Relaxed point defects in Ba3BiO5 (Pmn21)

Each is one defect in a periodic cell, named by the atoms that it adds and removes. Nearby atoms may have rearranged, and its site needn't be the most stable one. Unless it was free, the lattice is the bulk crystal's, which may come from another functional.

One Ba vacancy (Ba23Bi8O40), relaxed in r2SCAN+rVV10:
71
Lattice="0 8.3026 8.4019 0 8.3026 -8.4019 -9.6376 -24.9078 0" pbc="T T T"
Ba -6.926 -10.241 -6.498
O -4.917 -4.407 -6.355
Ba -1.93 2.149 -6.313
O -1.106 6.857 -4.498
Bi -9.304 -16.655 -4.392
O -7.426 -8.656 -4.39
O -6.935 -12.541 -4.26
O -4.929 -2.123 -4.295
O -4.872 -6.279 -4.195
Bi -4.827 -4.219 -4.229
O -2.457 -0.066 -4.181
O -0.703 9.943 -4.126
Ba -0.029 4.282 -3.956
O -2.652 3.974 -3.851
O -8.108 -16.763 -2.792
Ba -7.274 -6.449 -2.666
Ba -2.102 1.752 -2.275
Ba -2.45 -2.147 -2.206
O -0.092 12.748 -2.189
Ba -7.617 -14.251 -2.145
Ba -7.543 -10.38 -2.095
O -4.683 -4.263 -2.133
Ba -2.455 6.091 -2.084
O -9.447 -22.136 -1.559
O -9.532 -19.217 -1.586
O -6.647 -8.206 -0.969
O -4.677 -1.858 -0.355
O -0.112 10.453 -0.386
Ba -9.599 -16.965 -0.204
O -7.387 -12.546 -0.224
Bi -4.79 0.197 -0.16
Bi -9.626 -12.391 -0.067
Bi -4.594 -8.125 -0.102
O -2.153 4.226 -0.131
Bi -9.593 -20.694 -0.038
O -2.45 0.28 -0.043
Ba -9.182 -7.809 0.107
O -2.16 -4.063 0.062
O -7.452 -3.921 0.051
O -7.064 -16.485 0.239
O -9.417 -10.353 0.243
O -4.793 -10.129 0.375
Ba -4.962 -4.443 0.428
O -2.371 8.296 0.768
O -0.185 2.711 1.417
O -0.021 5.74 1.479
Ba -2.439 -1.889 1.553
Ba -7.023 -10.843 1.856
O -4.604 0.209 1.878
O -9.331 -12.666 1.963
Ba -7.198 -14.54 2.113
Ba -2.716 2.178 2.081
Ba -2.754 6.142 2.07
O -7.928 -8.419 2.563
O -4.495 -5.762 2.649
O -4.612 -2.845 2.708
Ba -9.43 -20.844 3.568
O -9.524 -14.883 3.827
Ba -5.052 -7.897 3.873
Bi -0.113 7.983 3.986
O -2.641 4.184 4.081
O -7.009 -12.435 4.222
Bi -4.782 -4.327 4.201
Ba -4.852 -0.479 4.312
O -4.955 -5.937 5.654
O -4.941 -2.846 5.717
O -0.09 7.929 6.03
Ba -2.371 2.455 6.238
Ba -6.782 -10.681 6.389
O -3.579 0.11 6.478
Ba -4.744 -4.278 7.899
